Relaxed point defects in HfZr3O8 (P1)

Each is one defect in a periodic cell, named by the atoms that it adds and removes. Nearby atoms may have rearranged, and its site needn't be the most stable one. Unless it was free, the lattice is the bulk crystal's, which may come from another functional.

W in place of one Hf atom (Hf7O64WZr24, atomic moments summing to 1.9 μB), loosely relaxed in r2SCAN:
96
Lattice="0.0025 0.0176 10.5525 -10.1232 0.0099 5.2756 -0.0261 -10.1681 5.2788" pbc="T T T"
O -0.966 -1.255 1.55
Zr -2.346 -0.009 2.63
O -4.049 -0.712 3.538
O -1.352 -3.821 4.024
O -1.368 -6.353 4.24
O -6.413 -1.258 4.236
O -1.36 -1.266 4.226
O -4.054 -3.287 4.746
Hf -5.076 -5.075 5.279
Hf -0.015 -5.084 5.279
Hf -5.063 0.01 5.273
Hf -0.004 0.001 5.278
Zr -2.37 -7.636 5.615
Zr -7.445 -2.522 5.598
Zr -2.363 -2.542 5.606
O -3.397 -5.796 6.162
O -8.481 -0.688 6.169
O -3.39 -0.709 6.166
O -6.05 -3.801 6.647
O -0.959 -8.907 6.668
O -0.981 -3.815 6.651
O -6.06 -6.338 6.865
O -1.002 -6.346 6.865
O -0.992 -1.258 6.855
O -6.07 -1.243 6.857
O -3.345 -8.332 7.398
O -8.416 -3.252 7.389
O -3.351 -3.242 7.39
Zr -7.432 -5.088 7.922
Zr -2.373 -5.08 7.92
Zr -2.364 0.003 7.918
Zr -10.12 -2.528 8.233
Zr -5.065 -2.532 8.243
Zr -5.066 -7.621 8.25
O -9.111 -5.844 8.835
O -4.062 -5.801 8.817
O -9.115 -0.714 8.83
O -4.056 -0.713 8.815
O -6.43 -8.892 9.306
O -1.376 -8.898 9.316
O -6.419 -3.81 9.3
O -1.36 -3.796 9.303
O -6.424 -6.342 9.521
O -1.366 -6.338 9.519
O -6.42 -1.253 9.515
O -1.35 -1.227 9.509
O -9.127 -8.461 10.03
O -4.07 -8.363 10.031
O -9.114 -3.291 10.015
O -4.055 -3.276 10.023
Hf -5.071 -5.07 10.553
Hf -5.066 0.015 10.552
Zr -7.441 -7.621 10.886
Zr -2.376 -7.616 10.885
Zr -7.428 -2.529 10.881
Zr -2.356 -2.523 10.878
O -8.46 -5.795 11.439
O -3.392 -5.785 11.438
O -3.385 -0.7 11.44
O -8.456 -0.705 11.457
O -6.049 -8.881 11.929
O -0.992 -8.894 11.942
O -6.041 -3.8 11.925
O -0.98 -3.805 11.927
O -6.06 -6.331 12.137
O -0.994 -6.339 12.144
O -6.05 -1.241 12.135
O -8.401 -8.294 12.683
O -3.351 -8.317 12.68
O -8.411 -3.238 12.664
O -3.338 -3.225 12.667
Zr -7.468 -10.152 13.189
Zr -7.434 -5.074 13.201
Zr -2.371 -5.075 13.199
Zr -7.423 0.013 13.21
Zr -10.132 -7.62 13.527
Zr -5.073 -7.613 13.531
Zr -10.111 -2.519 13.535
Zr -5.054 -2.521 13.521
O -9.125 -5.797 14.096
O -4.069 -5.784 14.09
O -9.11 -0.723 14.12
O -6.434 -8.889 14.586
O -1.38 -8.891 14.613
O -6.416 -3.795 14.575
O -6.428 -6.33 14.798
O -9.131 -8.366 15.311
O -4.072 -8.356 15.31
O -9.104 -3.301 15.293
W -0.048 -10.133 15.801
Hf -10.132 -5.065 15.83
Zr -7.436 -7.611 16.163
O -8.462 -5.788 16.724
O -6.054 -8.882 17.214
O -8.422 -8.315 17.954
Zr -10.137 -7.617 18.803

W in place of one Hf atom (Hf7O64WZr24, charge -2), loosely relaxed in r2SCAN:
96
Lattice="0.0025 0.0176 10.5525 -10.1232 0.0099 5.2756 -0.0261 -10.1681 5.2788" pbc="T T T"
O -0.982 -1.306 1.526
Zr -2.32 -0.004 2.544
Zr -0.019 -2.544 2.966
O -4.064 -0.705 3.54
O -1.372 -3.847 4.029
O -1.344 -6.396 4.228
O -1.366 -1.293 4.217
O -6.447 -1.234 4.254
O -4.07 -3.267 4.743
Hf -5.052 -5.061 5.28
Hf -0.031 -5.108 5.278
Hf -0.047 -0.011 5.276
Zr -2.118 -7.905 5.625
Zr -2.372 -2.557 5.599
Zr -7.483 -2.463 5.618
O -3.411 -0.714 6.143
O -3.398 -5.732 6.177
O -8.538 -0.614 6.195
O -6.071 -3.788 6.634
O -0.994 -3.824 6.646
O -0.956 -6.375 6.835
O -1.022 -1.269 6.846
O -6.053 -6.337 6.86
O -6.1 -1.232 6.864
O -0.69 -8.964 7.02
O -3.344 -8.389 7.346
O -8.426 -3.237 7.398
O -3.362 -3.222 7.394
Zr -7.431 -5.084 7.913
Zr -2.382 -5.103 7.865
Zr -2.405 -0.017 7.898
Zr -5.052 -7.64 8.23
Zr -5.09 -2.53 8.243
Zr -0.006 -2.483 8.293
O -9.116 -5.802 8.814
O -4.06 -5.826 8.813
O -4.104 -0.72 8.789
O -9.123 -0.729 8.851
O -6.451 -8.883 9.3
O -6.44 -3.811 9.29
O -1.361 -3.801 9.298
O -1.434 -8.9 9.404
O -6.431 -6.343 9.506
O -1.367 -6.328 9.509
O -6.435 -1.256 9.534
O -1.478 -1.23 9.498
O -4.097 -8.35 10.014
O -9.14 -3.284 10.027
O -4.072 -3.315 9.998
O -9.18 -8.375 10.068
Hf -5.101 -10.144 10.538
Hf -5.082 -5.087 10.548
Hf -0.013 -5.059 10.549
Hf -5.068 0.013 10.553
Zr -7.463 -7.609 10.898
Zr -2.382 -7.635 10.877
Zr -2.383 -2.569 10.877
Zr -7.46 -2.513 10.888
O -3.391 -5.783 11.429
O -8.435 -5.742 11.424
O -3.531 -0.896 11.493
O -8.501 -0.699 11.473
O -6.041 -8.878 11.932
O -0.987 -8.897 11.925
O -6.059 -3.786 11.899
O -0.989 -3.832 11.943
O -0.995 -6.351 12.117
O -6.035 -6.321 12.139
O -6.137 -1.239 12.171
O -3.372 -8.325 12.638
O -8.321 -8.201 12.741
O -3.359 -3.303 12.682
O -8.437 -3.21 12.691
Zr -7.515 -10.122 13.164
Zr -7.409 -5.056 13.196
Zr -2.372 -5.12 13.21
Zr -7.485 0.013 13.243
Zr -5.037 -2.477 13.493
Zr -10.115 -7.594 13.621
Zr -5.059 -7.634 13.566
O -4.072 -5.802 14.096
O -9.102 -5.741 14.114
O -9.205 -0.647 14.128
O -1.365 -8.886 14.426
O -6.436 -8.882 14.61
O -6.417 -3.765 14.553
O -6.421 -6.323 14.804
O -9.122 -8.38 15.341
O -4.008 -8.443 15.279
O -9.132 -3.257 15.321
W -0.282 -10.003 15.86
Zr -7.412 -7.613 16.163
O -8.468 -5.786 16.721
O -6.05 -8.885 17.215
O -8.392 -8.291 17.959
Zr -10.115 -7.603 18.759

W in place of one Hf atom (Hf7O64WZr24, charge -1, atomic moments summing to 1 μB), loosely relaxed in r2SCAN:
96
Lattice="0.0025 0.0176 10.5525 -10.1232 0.0099 5.2756 -0.0261 -10.1681 5.2788" pbc="T T T"
O -0.998 -1.262 1.555
Zr -2.336 -0.012 2.633
O -4.026 -0.721 3.548
O -1.348 -3.805 4.015
O -6.366 -1.261 4.247
O -1.347 -1.261 4.232
O -1.367 -6.323 4.252
O -4.042 -3.288 4.751
Hf -5.082 -5.068 5.277
Zr -2.372 -7.627 5.638
Zr -7.463 -2.491 5.59
Zr -2.352 -2.535 5.605
O -3.407 -5.78 6.171
O -8.443 -0.697 6.158
O -3.364 -0.699 6.171
O -6.045 -3.791 6.642
O -0.979 -3.813 6.642
O -0.967 -8.889 6.702
O -6.066 -6.338 6.867
O -0.998 -6.334 6.867
O -0.959 -1.262 6.852
O -6.044 -1.241 6.863
O -3.364 -8.344 7.405
O -8.412 -3.246 7.388
O -3.337 -3.229 7.394
Zr -7.439 -5.08 7.916
Zr -2.37 -5.075 7.919
Zr -7.442 0.011 7.895
Zr -2.322 0.006 7.934
Zr -0.018 -7.644 8.249
Zr -10.122 -2.517 8.218
Zr -5.055 -2.522 8.242
Zr -5.073 -7.621 8.25
O -9.111 -5.827 8.823
O -4.061 -5.798 8.812
O -9.118 -0.704 8.816
O -4.048 -0.695 8.814
O -6.431 -8.895 9.312
O -1.387 -8.905 9.336
O -6.41 -3.807 9.294
O -1.351 -3.811 9.308
O -1.369 -6.352 9.512
O -6.421 -6.336 9.522
O -6.413 -1.252 9.511
O -1.362 -1.243 9.473
O -9.126 -8.397 10.028
O -4.073 -8.354 10.031
O -9.109 -3.281 10.009
O -4.044 -3.274 10.021
Hf -10.128 -5.064 10.544
Hf -5.068 -10.156 10.561
Hf -5.061 -5.065 10.551
Hf -0.01 -5.097 10.553
Hf -10.117 0.007 10.561
Zr -7.425 -7.614 10.891
Zr -2.373 -7.625 10.897
Zr -7.418 -2.533 10.874
Zr -2.34 -2.514 10.877
O -8.455 -5.794 11.433
O -3.388 -5.783 11.436
O -8.435 -0.71 11.435
O -3.391 -0.701 11.44
O -6.048 -8.885 11.931
O -6.032 -3.801 11.917
O -0.97 -3.81 11.92
O -0.99 -8.904 11.954
O -0.998 -6.351 12.144
O -6.053 -6.329 12.14
O -6.04 -1.249 12.137
O -8.404 -3.26 12.645
O -8.4 -8.293 12.68
O -3.366 -8.315 12.674
O -3.334 -3.235 12.665
Zr -7.431 -5.079 13.201
Zr -2.362 -5.079 13.2
Zr -7.406 -0.002 13.209
Zr -5.071 -7.616 13.543
Zr -10.095 -2.535 13.539
Zr -5.04 -2.523 13.52
Zr -0.022 -7.655 13.561
O -9.123 -5.805 14.088
O -4.067 -5.78 14.09
O -9.016 -0.828 14.112
O -6.446 -8.887 14.588
O -1.511 -8.803 14.649
O -6.405 -3.794 14.558
O -6.433 -6.328 14.802
O -9.139 -8.365 15.309
O -4.106 -8.33 15.333
O -9.098 -3.335 15.295
W -0.041 -10.074 15.723
Hf -5.086 -10.141 15.825
Zr -7.441 -7.622 16.172
O -8.462 -5.8 16.723
O -6.048 -8.881 17.214
O -8.428 -8.349 17.946

F in place of one O atom (FHf8O63Zr24, charge -1), loosely relaxed in r2SCAN:
96
Lattice="0.0025 0.0176 10.5525 -10.1232 0.0099 5.2756 -0.0261 -10.1681 5.2788" pbc="T T T"
O -0.984 -1.245 1.606
O -4.059 -0.72 3.54
O -1.37 -3.811 4.026
O -1.381 -6.353 4.234
O -6.424 -1.286 4.238
O -1.347 -1.253 4.244
O -4.057 -3.286 4.754
Hf -0.041 -5.071 5.261
Hf -5.079 0.007 5.262
Zr -2.406 -7.641 5.586
Zr -7.417 -2.601 5.587
Zr -2.366 -2.522 5.602
O -3.384 -0.698 6.149
O -3.39 -5.802 6.158
O -8.435 -0.803 6.157
O -1.051 -8.894 6.633
O -0.989 -3.801 6.648
O -6.028 -3.851 6.673
O -0.998 -6.332 6.843
O -6.009 -1.317 6.841
O -6.061 -6.365 6.853
O -0.994 -1.244 6.87
O -3.381 -8.326 7.392
O -8.39 -3.256 7.408
O -3.34 -3.249 7.386
Zr -2.384 -10.151 7.927
Zr -7.429 -5.11 7.924
Zr -2.366 -5.08 7.912
Zr -7.363 -0.164 7.935
Zr -5.093 -7.639 8.248
Zr -10.114 -2.54 8.245
Zr -5.043 -2.583 8.258
O -9.145 -5.793 8.798
O -4.065 -5.796 8.794
O -9.092 -0.754 8.84
O -4.063 -0.723 8.804
O -6.412 -8.924 9.294
O -1.38 -8.885 9.318
O -6.42 -3.835 9.315
O -1.38 -3.799 9.314
O -6.438 -6.356 9.49
O -1.38 -6.346 9.502
O -6.406 -1.309 9.511
O -1.347 -1.234 9.542
O -4.087 -8.363 10.038
O -9.131 -3.281 10.02
O -4.048 -3.25 10.029
O -9.128 -8.35 10.063
Hf -0.029 -10.154 10.55
Hf -5.051 -5.067 10.528
Hf -10.122 -10.147 10.582
Hf -0.025 -5.058 10.569
Hf -5.065 -0.004 10.551
Zr -2.398 -7.619 10.907
Zr -7.452 -2.559 10.924
Zr -2.352 -2.514 10.894
Zr -7.431 -7.519 10.97
O -8.466 -5.737 11.384
O -3.308 -5.732 11.387
O -8.443 -0.686 11.436
O -3.389 -0.694 11.44
O -0.991 -8.884 11.934
O -6.048 -3.799 11.935
O -0.972 -3.784 11.943
O -6.145 -8.942 11.966
O -5.841 -6.269 12.009
O -0.981 -6.337 12.141
O -6.051 -1.248 12.139
F -8.694 -8.745 12.564
O -3.401 -8.328 12.651
O -8.433 -3.233 12.668
O -3.35 -3.224 12.675
Zr -2.403 -10.143 13.199
Zr -7.411 -5.212 13.162
Zr -2.386 -5.08 13.192
Zr -7.415 0.015 13.208
Zr -5.196 -7.623 13.5
Zr -5.081 -2.551 13.523
Zr -10.115 -2.522 13.532
Zr -10.14 -7.501 13.576
O -4.057 -5.796 14.084
O -9.206 -5.695 14.103
O -9.121 -0.681 14.089
O -6.515 -8.953 14.584
O -1.373 -8.883 14.573
O -6.42 -3.837 14.592
O -6.388 -6.347 14.82
O -4.103 -8.385 15.285
O -9.138 -8.34 15.267
O -9.145 -3.249 15.324
Hf -5.058 -5.071 15.825
Zr -7.436 -7.621 16.152
O -8.446 -5.771 16.696
O -6.056 -8.892 17.195
O -8.417 -8.305 17.939
Zr -10.124 -7.608 18.818

Cl in place of one O atom (ClHf8O63Zr24, charge -1), loosely relaxed in r2SCAN:
96
Lattice="0.0025 0.0176 10.5525 -10.1232 0.0099 5.2756 -0.0261 -10.1681 5.2788" pbc="T T T"
O -0.95 -1.243 1.61
O -4.054 -0.706 3.526
O -1.37 -3.802 4.044
O -1.371 -6.342 4.244
O -6.41 -1.291 4.23
O -1.327 -1.227 4.228
O -4.05 -3.288 4.753
Hf -5.058 -0.008 5.249
Hf -0.032 -5.085 5.271
Zr -2.455 -7.616 5.534
Zr -7.395 -2.619 5.585
Zr -2.344 -2.516 5.586
O -8.372 -0.88 6.125
O -3.354 -0.683 6.124
O -3.389 -5.761 6.173
O -1.311 -9.013 6.409
O -6.006 -3.876 6.691
O -0.978 -3.814 6.657
O -6.053 -6.382 6.835
O -5.935 -1.362 6.821
O -1.003 -6.36 6.89
O -0.972 -1.248 6.853
O -3.413 -8.293 7.393
O -8.378 -3.273 7.417
O -3.305 -3.22 7.384
Zr -2.368 -10.106 7.896
Zr -7.424 -5.117 7.926
Zr -2.381 -5.055 7.92
Zr -7.275 -0.276 7.947
Zr -2.362 0.009 7.91
Zr -5.096 -7.641 8.245
Zr -5.01 -2.621 8.273
Zr -10.101 -2.535 8.263
O -9.145 -5.774 8.798
O -4.074 -5.778 8.801
O -4.061 -0.728 8.799
O -9.018 -0.821 8.88
O -6.417 -8.924 9.307
O -1.386 -8.831 9.295
O -6.419 -3.845 9.329
O -1.378 -3.761 9.33
O -6.433 -6.35 9.473
O -6.36 -1.352 9.529
O -1.367 -1.219 9.527
O -1.427 -6.231 9.603
O -9.111 -8.354 9.923
O -4.104 -8.35 10.045
O -9.136 -3.297 10.043
O -4.031 -3.277 10.035
Hf -10.116 -10.148 10.535
Hf -5.054 -5.074 10.543
Hf -5.059 -0.032 10.563
Hf -0.018 -4.973 10.65
Zr -2.423 -7.617 10.923
Zr -7.401 -7.528 10.923
Zr -7.459 -2.57 10.929
Zr -2.348 -2.495 10.907
O -8.45 -5.739 11.385
O -3.35 -5.747 11.434
O -8.439 -0.69 11.436
O -3.424 -0.751 11.461
O -0.996 -8.878 11.897
O -6.045 -3.816 11.943
O -6.135 -8.963 11.976
O -5.879 -6.31 12.019
O -0.988 -3.756 11.984
O -6.066 -1.262 12.141
O -1.001 -6.307 12.159
Cl -8.953 -8.82 12.439
O -3.41 -8.332 12.652
O -8.417 -3.235 12.684
O -3.356 -3.243 12.681
Zr -7.406 -5.185 13.162
Zr -2.394 -5.079 13.218
Zr -7.419 0.01 13.208
Zr -5.185 -7.661 13.503
Zr -10.116 -2.529 13.534
Zr -5.067 -2.536 13.52
Zr -10.139 -7.27 13.781
O -4.045 -5.85 14.113
O -9.125 -0.697 14.066
O -9.194 -5.513 14.167
O -1.367 -8.862 14.47
O -6.524 -8.985 14.578
O -6.406 -3.846 14.588
O -6.393 -6.362 14.799
O -4.131 -8.409 15.278
O -9.138 -8.312 15.319
O -9.165 -3.182 15.363
Hf -10.138 -10.133 15.814
Hf -5.06 -5.076 15.82
Zr -7.406 -7.637 16.162
O -8.443 -5.772 16.708
O -6.046 -8.914 17.202
O -8.399 -8.316 17.911
Zr -10.115 -7.602 18.776

Cl in place of one O atom (ClHf8O63Zr24, charge -3), loosely relaxed in r2SCAN:
96
Lattice="0.0025 0.0176 10.5525 -10.1232 0.0099 5.2756 -0.0261 -10.1681 5.2788" pbc="T T T"
O -0.921 -1.296 1.549
Zr -2.339 -0.137 2.616
O -3.997 -0.835 3.585
O -1.301 -3.811 4
O -6.43 -1.258 4.237
O -1.312 -1.288 4.216
O -1.383 -6.349 4.265
O -4.047 -3.36 4.762
Hf -0.017 -0.002 5.293
Zr -2.392 -2.519 5.612
Zr -2.377 -7.564 5.789
Zr -7.405 -2.475 5.794
O -3.267 -0.609 6.111
O -3.463 -5.819 6.177
O -8.431 -0.693 6.196
O -0.98 -3.767 6.617
O -6.051 -3.87 6.711
O -5.748 -1.218 6.71
O -1.018 -8.908 6.776
O -6.052 -6.412 6.786
O -0.832 -6.219 6.762
O -0.961 -1.245 6.865
O -3.667 -8.825 7.132
O -8.697 -3.696 7.169
O -3.362 -3.201 7.364
Zr -7.419 -5.19 7.863
Zr -2.35 -5.093 7.902
Zr -7.248 -0.278 7.938
Zr -2.344 -0.01 7.95
Zr -4.825 -7.509 8.178
Zr -9.979 -2.492 8.248
Zr -5.133 -2.559 8.261
Zr -0.447 -7.478 8.391
O -4.116 -5.642 8.808
O -4.02 -0.67 8.826
O -9.07 -5.911 8.854
O -9.093 -0.681 8.859
O -6.34 -8.884 9.222
O -6.501 -3.85 9.333
O -1.329 -3.788 9.278
O -1.57 -8.938 9.41
O -6.355 -6.339 9.425
O -1.351 -1.268 9.513
O -6.273 -1.259 9.625
O -1.389 -6.213 9.688
O -4.076 -8.255 10.007
O -4.084 -3.298 10.026
O -9.079 -3.248 9.994
O -9.079 -8.404 10.085
Hf -5.041 -10.145 10.493
Hf -10.108 -5.049 10.515
Hf -5.076 -5.06 10.568
Hf -0.003 -0.003 10.558
Zr -7.311 -7.586 10.673
Zr -2.37 -2.608 10.844
Zr -7.383 -2.524 10.888
Zr -2.387 -7.604 10.982
O -8.352 -5.69 11.344
O -3.332 -0.877 11.424
O -8.443 -0.704 11.442
O -3.413 -5.786 11.468
O -6.072 -8.907 11.868
O -1.089 -3.828 11.915
O -0.988 -8.889 11.997
O -6.036 -3.807 11.951
O -6.04 -6.355 12.074
O -1 -6.336 12.23
O -6.017 -1.259 12.192
O -3.37 -8.324 12.685
O -3.384 -3.265 12.685
O -8.39 -3.217 12.66
Cl -8.385 -8.132 12.835
Zr -7.479 -5.102 13.175
Zr -2.375 -5.067 13.243
Zr -7.394 0.005 13.203
Zr -5.104 -7.649 13.517
Zr -10.104 -2.524 13.52
Zr -0.035 -7.646 13.566
Zr -5.091 -2.576 13.556
O -4.119 -5.796 14.079
O -9.204 -5.658 14.095
O -9.133 -0.664 14.101
O -6.384 -8.967 14.573
O -6.427 -3.853 14.601
O -1.35 -8.91 14.66
O -6.489 -6.396 14.74
O -9.286 -8.346 15.342
O -4.051 -8.283 15.273
O -9.107 -3.164 15.298
Hf -5.136 -5.111 15.794
Hf -4.943 -10.052 15.93
Hf -10 -4.924 15.93
Zr -7.495 -7.724 16.117
O -8.438 -5.946 16.677
O -6.18 -8.936 17.148
O -8.453 -8.34 17.975

Cl in place of one O atom (ClHf8O63Zr24, charge -2, atomic moments summing to 0.7 μB), loosely relaxed in r2SCAN:
96
Lattice="0.0025 0.0176 10.5525 -10.1232 0.0099 5.2756 -0.0261 -10.1681 5.2788" pbc="T T T"
O -0.927 -1.303 1.563
Zr -2.36 -0.13 2.607
O -3.995 -0.839 3.589
O -1.345 -3.83 4.028
O -1.392 -6.363 4.242
O -1.311 -1.296 4.228
O -6.414 -1.244 4.235
O -4.056 -3.348 4.762
Hf -10.102 -0.02 5.288
Hf 0.001 -0.012 5.283
Zr -2.39 -2.526 5.621
Zr -7.402 -2.508 5.673
Zr -2.386 -7.583 5.773
O -3.29 -0.632 6.128
O -3.484 -5.845 6.178
O -8.403 -0.72 6.196
O -0.983 -3.781 6.636
O -0.842 -6.239 6.745
O -6.045 -3.842 6.682
O -1.019 -8.924 6.757
O -6.08 -6.382 6.799
O -5.802 -1.243 6.752
O -0.963 -1.256 6.874
O -3.681 -8.828 7.128
O -8.483 -3.384 7.368
O -3.354 -3.225 7.369
Zr -7.42 -5.115 7.892
Zr -2.354 -5.12 7.887
Zr -7.241 -0.234 7.948
Zr -2.331 -0.013 7.957
Zr -4.833 -7.493 8.162
Zr -5.062 -2.556 8.282
Zr -10.09 -2.55 8.27
Zr -0.459 -7.516 8.358
O -9.099 -5.861 8.826
O -4.117 -5.64 8.811
O -4.018 -0.692 8.827
O -9.056 -0.752 8.854
O -6.336 -8.869 9.207
O -6.465 -3.809 9.334
O -1.342 -3.808 9.297
O -1.57 -8.96 9.399
O -6.366 -6.308 9.425
O -1.334 -1.278 9.525
O -1.429 -6.251 9.644
O -6.297 -1.26 9.605
O -4.081 -8.271 9.997
O -9.106 -3.254 10.034
O -4.056 -3.293 10.044
O -9.067 -8.406 10.066
Hf -5.041 -10.147 10.508
Hf -10.11 -5.059 10.525
Hf -5.068 -5.051 10.572
Zr -7.298 -7.583 10.659
Zr -2.338 -2.61 10.868
Zr -7.402 -2.518 10.894
Zr -2.398 -7.64 10.973
O -8.352 -5.694 11.34
O -3.34 -0.888 11.419
O -3.405 -5.794 11.467
O -8.447 -0.703 11.456
O -6.066 -8.906 11.863
O -0.987 -8.907 11.989
O -6.036 -3.799 11.955
O -0.998 -3.838 11.958
O -6.036 -6.349 12.071
O -1.001 -6.357 12.184
O -6.018 -1.243 12.189
O -3.371 -8.337 12.681
O -3.349 -3.276 12.689
O -8.393 -3.223 12.68
Cl -8.385 -8.131 12.815
Zr -7.484 -5.105 13.165
Zr -2.381 -5.103 13.237
Zr -5.099 -7.638 13.516
Zr -5.069 -2.57 13.543
Zr -10.111 -2.535 13.528
Zr -0.038 -7.641 13.561
O -4.121 -5.793 14.08
O -9.218 -5.699 14.077
O -9.107 -0.696 14.114
O -6.391 -8.945 14.56
O -1.335 -8.923 14.65
O -6.442 -3.824 14.596
O -6.495 -6.369 14.742
O -9.284 -8.339 15.337
O -4.048 -8.305 15.257
O -9.117 -3.23 15.333
Hf -5.139 -5.097 15.804
Hf -4.96 -10.059 15.926
Hf -10.09 -5.015 15.863
Zr -7.508 -7.664 16.127
O -8.453 -5.819 16.698
O -6.199 -8.912 17.119
O -8.458 -8.311 17.962
Zr -7.417 -10.138 18.473

Mo in place of one Hf atom (Hf7MoO64Zr24, charge -2, atomic moments summing to 1.9 μB), loosely relaxed in r2SCAN:
96
Lattice="0.0025 0.0176 10.5525 -10.1232 0.0099 5.2756 -0.0261 -10.1681 5.2788" pbc="T T T"
O -1.155 -1.408 1.742
Zr -2.339 -0.018 2.638
Zr -0.018 -2.554 2.978
O -4.03 -0.729 3.548
O -1.375 -3.823 4.036
O -1.378 -6.335 4.237
O -6.357 -1.256 4.238
O -1.344 -1.268 4.31
O -4.049 -3.284 4.757
Hf -5.085 -5.066 5.278
Hf -5.045 0 5.29
Zr -2.369 -7.651 5.63
Zr -2.35 -2.559 5.618
Zr -7.5 -2.457 5.571
O -8.422 -0.642 6.098
O -3.401 -5.774 6.166
O -3.376 -0.725 6.18
O -0.991 -8.942 6.643
O -6.059 -3.786 6.628
O -0.981 -3.849 6.662
O -0.989 -6.366 6.847
O -6.058 -6.332 6.86
O -0.95 -1.292 6.881
O -6.048 -1.242 6.857
O -3.361 -8.308 7.408
O -8.402 -3.195 7.39
O -3.342 -3.244 7.41
Zr -7.439 -5.054 7.896
Zr -2.371 -5.107 7.914
Zr -7.458 0.005 7.875
Zr -2.316 -0.024 7.938
Zr -0.021 -7.676 8.218
Zr -5.062 -2.521 8.243
Zr -5.083 -7.619 8.252
O -4.072 -5.788 8.811
O -9.137 -5.707 8.782
O -9.138 -0.695 8.798
O -4.06 -0.699 8.811
O -6.459 -8.886 9.33
O -1.377 -8.922 9.314
O -6.42 -3.799 9.294
O -1.378 -3.849 9.331
O -1.391 -6.384 9.486
O -6.418 -6.317 9.517
O -6.425 -1.258 9.507
O -1.342 -1.276 9.496
O -4.081 -8.372 10.021
O -4.06 -3.258 10.034
O -9.156 -8.038 10.139
O -9.133 -3.256 10.052
Hf -10.119 -5.091 10.538
Hf -5.07 0.014 10.542
Hf -0.033 -5.144 10.556
Hf -5.055 -5.045 10.555
Hf -10.117 -0.002 10.569
Zr -2.375 -7.652 10.896
Zr -7.383 -7.571 10.923
Zr -7.427 -2.535 10.885
Zr -2.323 -2.509 10.9
O -3.397 -5.812 11.427
O -8.415 -5.712 11.439
O -8.418 -0.683 11.419
O -3.41 -0.697 11.433
O -6.025 -8.889 11.95
O -1.015 -8.944 11.935
O -0.966 -3.863 11.932
O -6.045 -3.797 11.92
O -1.009 -6.392 12.111
O -6.04 -1.249 12.135
O -6.044 -6.318 12.155
O -8.378 -8.281 12.704
O -3.375 -8.33 12.666
O -3.367 -3.295 12.657
O -8.404 -3.239 12.671
Zr -7.444 -5.066 13.216
Zr -2.356 -5.11 13.191
Zr -7.41 0.009 13.198
Zr -5.066 -7.626 13.548
Zr -5.037 -2.529 13.517
Zr -10.123 -2.581 13.56
O -9.147 -5.816 14.072
O -4.069 -5.787 14.093
O -8.968 -0.921 14.085
O -6.458 -8.895 14.589
O -1.544 -8.821 14.613
O -6.404 -3.787 14.557
O -6.439 -6.324 14.803
O -9.153 -8.352 15.317
O -4.119 -8.33 15.331
O -9.111 -3.375 15.311
Zr -7.441 -7.624 16.163
O -8.459 -5.801 16.711
O -6.032 -8.881 17.22
O -8.382 -8.321 17.949
Zr -10.116 -7.658 18.86
Mo -10.05 -9.892 20.746

Mo in place of one Hf atom (Hf7MoO64Zr24, charge -4), loosely relaxed in r2SCAN:
96
Lattice="0.0025 0.0176 10.5525 -10.1232 0.0099 5.2756 -0.0261 -10.1681 5.2788" pbc="T T T"
O -1.152 -1.431 1.748
Zr -2.322 -0.028 2.625
Zr -0.021 -2.573 2.988
O -4.009 -0.717 3.559
O -1.39 -3.829 4.04
O -1.418 -6.328 4.22
O -1.353 -1.282 4.309
O -6.316 -1.228 4.286
O -4.055 -3.282 4.767
Hf -5.019 -0.005 5.318
Hf -0.007 -0.03 5.302
Zr -7.586 -2.391 5.509
Zr -2.353 -7.671 5.639
Zr -2.36 -2.565 5.625
O -8.403 -0.611 6.133
O -3.418 -5.784 6.152
O -3.355 -0.744 6.2
O -6.095 -3.777 6.6
O -0.997 -8.944 6.662
O -1.012 -3.887 6.657
O -0.999 -6.377 6.84
O -6.047 -6.315 6.836
O -0.912 -1.342 6.871
O -6.038 -1.246 6.879
O -3.379 -8.315 7.407
O -3.361 -3.274 7.416
O -8.416 -3.156 7.371
Zr -2.397 -5.14 7.9
Zr -7.441 -5.028 7.861
Zr -7.45 -0.007 7.882
Zr -2.209 -0.031 7.991
Zr -0.034 -7.712 8.2
Zr -5.106 -7.627 8.234
Zr -0.037 -2.663 8.306
Zr -5.059 -2.5 8.252
O -9.184 -5.597 8.735
O -4.099 -5.794 8.809
O -9.142 -0.696 8.82
O -4.041 -0.729 8.853
O -1.381 -8.945 9.317
O -1.418 -3.903 9.342
O -6.434 -3.78 9.285
O -6.424 -8.845 9.353
O -1.415 -6.423 9.465
O -6.464 -6.304 9.488
O -1.322 -1.337 9.53
O -6.448 -1.245 9.52
O -4.079 -8.369 10.021
O -4.076 -3.276 10.051
O -9.156 -3.22 10.075
O -9.283 -7.818 10.222
Hf -10.117 -5.109 10.527
Hf -5.093 -5.056 10.544
Hf -0.055 -5.191 10.554
Hf -5.092 0.004 10.576
Zr -2.388 -7.669 10.896
Zr -7.428 -7.598 10.9
Zr -7.438 -2.502 10.935
Zr -2.336 -2.522 10.906
O -3.421 -5.81 11.42
O -8.403 -5.685 11.424
O -3.412 -0.702 11.447
O -8.45 -0.642 11.493
O -1.034 -8.948 11.903
O -0.987 -3.885 11.931
O -6.071 -3.811 11.911
O -6.024 -8.907 11.966
O -1.034 -6.403 12.098
O -6.06 -6.345 12.132
O -6.043 -1.261 12.126
O -8.369 -8.278 12.716
O -3.375 -8.33 12.674
O -8.444 -3.294 12.654
O -3.388 -3.287 12.678
Zr -7.457 -5.079 13.206
Zr -2.378 -5.109 13.186
Zr -5.059 -7.638 13.544
Zr -5.07 -2.48 13.508
O -9.169 -5.849 14.054
O -4.093 -5.782 14.078
O -8.847 -1.226 14.24
O -6.416 -3.77 14.521
O -6.45 -8.894 14.596
O -1.532 -8.825 14.625
O -6.448 -6.314 14.789
O -9.155 -8.361 15.328
O -4.114 -8.335 15.337
O -9.141 -3.474 15.32
Hf -5.101 -5.022 15.821
Zr -7.43 -7.613 16.149
O -8.452 -5.775 16.68
O -6.057 -8.87 17.232
O -8.337 -8.111 17.966
Zr -7.666 -10.011 18.629
Zr -10.11 -7.644 18.881
Mo -9.897 -9.845 20.481
